Relaxed structures: Fm-3m SrF2(111) on I4/mmm Ba2ZnN2(101)

4 cells of SrF2(111) on 2 of Ba2ZnN2(101), with [10-1] along [010]; the film is strained by +1.5% and −4.1% in the plane and +1.4% along its normal. The learned potential PET-MAD placed the film on the substrate, for up to three pairs of terminations. DFT then relaxed up to 6 Å on each side of the interface, with the rest of the substrate held and the rest of the film rigid, and the same atoms of each slab alone.

The interface (24 Ba, 48 F, 24 N, 24 Sr and 12 Zn atoms), relaxed in r2SCAN+rVV10:
132
Lattice="4.1458 0 0 0 13.5633 0 0 0 57.6" pbc="T T F"
Ba 0.001 2.487 7.211
Ba 2.074 9.268 7.211
N 0.001 4.718 8.373
Zn 0 6.517 8.394
N 2.074 11.499 8.373
Zn 2.073 13.299 8.394
N 2.072 1.563 8.677
N 4.145 8.344 8.677
Ba 2.073 3.998 9.899
Ba 0 10.78 9.899
Ba 4.145 0.941 11.046
Ba 2.072 7.723 11.046
N 4.141 3.298 11.976
N 2.068 10.08 11.976
Zn 0 5.069 12.421
Zn 2.073 11.851 12.421
N 2.073 0.024 12.979
N 0 6.806 12.979
Ba 2.073 2.525 13.782
Ba 0 9.307 13.782
Ba 2.073 6.345 15.008
Ba 0 13.127 15.008
N 0 2.065 15.811
N 2.073 8.846 15.811
Zn 0 3.802 16.369
Zn 2.073 10.583 16.369
N 0 5.539 16.926
N 2.073 12.32 16.926
Ba 2.073 1.258 17.729
Ba 0 8.04 17.729
Ba 2.073 5.078 18.956
Ba 0 11.86 18.956
N 0 0.797 19.758
N 2.073 7.579 19.758
Zn 0 2.534 20.316
Zn 2.073 9.316 20.316
N 0 4.271 20.874
N 2.073 11.053 20.874
Ba 0 6.773 21.677
Ba 2.073 13.554 21.677
Ba 2.073 3.811 22.903
Ba 0 10.592 22.903
N 2.073 6.312 23.706
N 0 13.094 23.706
Zn 0 1.267 24.263
Zn 2.073 8.049 24.263
N 4.12 3.027 24.703
N 2.118 9.772 24.834
Ba 4.129 5.5 25.579
Ba 2.099 12.265 25.584
Ba 2.007 2.487 26.766
Ba 0.101 9.223 26.969
N 1.962 5.054 27.734
N 0.157 11.793 27.764
Zn 0.037 0.036 28.159
Zn 2.106 6.798 28.325
N 4.034 1.807 28.371
N 2.304 8.527 28.832
Ba 4.06 4.195 29.272
Ba 2.216 11.155 29.35
F 0.46 9.88 31.121
F 2.818 5.802 31.35
Sr 2.668 8.309 31.463
F 0.681 2.876 31.572
F 2.609 12.787 31.556
Sr 2.713 1.6 32.233
Sr 0.744 5.067 32.556
Sr 0.52 11.748 32.556
F 0.672 7.437 32.771
F 0.614 0.535 33.168
F 2.603 10.544 33.156
F 2.781 3.882 33.285
F 2.698 1.552 34.796
F 0.663 5 34.913
F 2.716 8.297 34.886
F 0.602 11.739 34.921
Sr 0.631 0.477 35.706
Sr 2.723 3.845 35.743
Sr 0.638 7.303 35.67
Sr 2.687 10.572 35.692
F 0.635 2.751 36.559
F 2.707 6.141 36.559
F 0.635 9.532 36.559
F 2.707 12.923 36.559
F 0.635 0.429 38.212
F 2.708 3.82 38.212
F 0.635 7.211 38.212
F 2.708 10.602 38.212
Sr 0.635 2.72 39.076
Sr 2.708 6.111 39.076
Sr 0.635 9.502 39.076
Sr 2.708 12.892 39.076
F 2.707 1.62 39.939
F 0.635 5.011 39.939
F 2.707 8.402 39.939
F 0.635 11.793 39.939
F 0.635 2.69 41.592
F 2.708 6.081 41.592
F 0.635 9.472 41.592
F 2.708 12.862 41.592
Sr 2.708 1.59 42.456
Sr 0.635 4.98 42.456
Sr 2.708 8.371 42.456
Sr 0.635 11.762 42.456
F 0.635 0.49 43.319
F 2.707 3.881 43.319
F 0.635 7.272 43.319
F 2.707 10.662 43.319
F 2.708 1.56 44.972
F 0.635 4.95 44.972
F 2.708 8.341 44.972
F 0.635 11.732 44.972
Sr 0.632 0.46 45.838
Sr 2.705 3.85 45.838
Sr 0.632 7.241 45.838
Sr 2.705 10.632 45.838
F 0.635 2.751 46.706
F 2.708 6.142 46.706
F 0.635 9.533 46.706
F 2.708 12.923 46.706
F 0.637 0.419 48.328
F 2.71 3.81 48.328
F 0.637 7.201 48.328
F 2.71 10.591 48.328
Sr 0.636 2.709 49.199
Sr 2.709 6.099 49.199
Sr 0.636 9.49 49.199
Sr 2.709 12.881 49.199
F 2.711 1.596 50.052
F 0.638 4.987 50.052
F 2.711 8.378 50.052
F 0.638 11.769 50.052

The strained slab of Fm-3m SrF2(111) alone (48 F and 24 Sr atoms), relaxed in r2SCAN+rVV10:
72
Lattice="4.1458 0 0 0 13.5633 0 0 0 32" pbc="T T F"
F 1.009 2.4 6.712
F 3.082 5.791 6.712
F 1.009 9.182 6.712
F 3.082 12.573 6.712
Sr 3.081 1.287 7.566
Sr 1.008 4.678 7.566
Sr 3.081 8.069 7.566
Sr 1.008 11.46 7.566
F 1.009 0.185 8.438
F 3.082 3.575 8.438
F 1.009 6.966 8.438
F 3.082 10.357 8.438
F 3.081 1.242 10.06
F 1.008 4.633 10.06
F 3.081 8.024 10.06
F 1.008 11.415 10.06
Sr 1.007 0.143 10.929
Sr 3.079 3.534 10.929
Sr 1.007 6.925 10.929
Sr 3.079 10.316 10.929
F 1.007 2.434 11.796
F 3.08 5.825 11.796
F 1.007 9.216 11.796
F 3.08 12.607 11.796
F 1.008 0.113 13.448
F 3.081 3.504 13.448
F 1.008 6.895 13.448
F 3.081 10.285 13.448
Sr 1.008 2.403 14.313
Sr 3.08 5.794 14.313
Sr 1.008 9.185 14.313
Sr 3.08 12.576 14.313
F 3.08 1.304 15.176
F 1.007 4.695 15.176
F 3.08 8.085 15.176
F 1.007 11.476 15.176
F 1.008 2.373 16.828
F 3.081 5.764 16.828
F 1.008 9.155 16.828
F 3.081 12.546 16.828
Sr 3.08 1.273 17.693
Sr 1.008 4.664 17.693
Sr 3.08 8.055 17.693
Sr 1.008 11.446 17.693
F 1.007 0.174 18.556
F 3.08 3.564 18.556
F 1.007 6.955 18.556
F 3.08 10.346 18.556
F 3.081 1.243 20.208
F 1.008 4.634 20.208
F 3.081 8.025 20.208
F 1.008 11.416 20.208
Sr 1.005 0.143 21.075
Sr 3.078 3.534 21.075
Sr 1.005 6.925 21.075
Sr 3.078 10.316 21.075
F 1.008 2.434 21.943
F 3.081 5.825 21.943
F 1.008 9.216 21.943
F 3.081 12.607 21.943
F 1.01 0.102 23.565
F 3.083 3.493 23.565
F 1.01 6.884 23.565
F 3.083 10.275 23.565
Sr 1.009 2.392 24.436
Sr 3.082 5.783 24.436
Sr 1.009 9.174 24.436
Sr 3.082 12.565 24.436
F 3.084 1.28 25.288
F 1.011 4.671 25.288
F 3.084 8.062 25.288
F 1.011 11.452 25.288
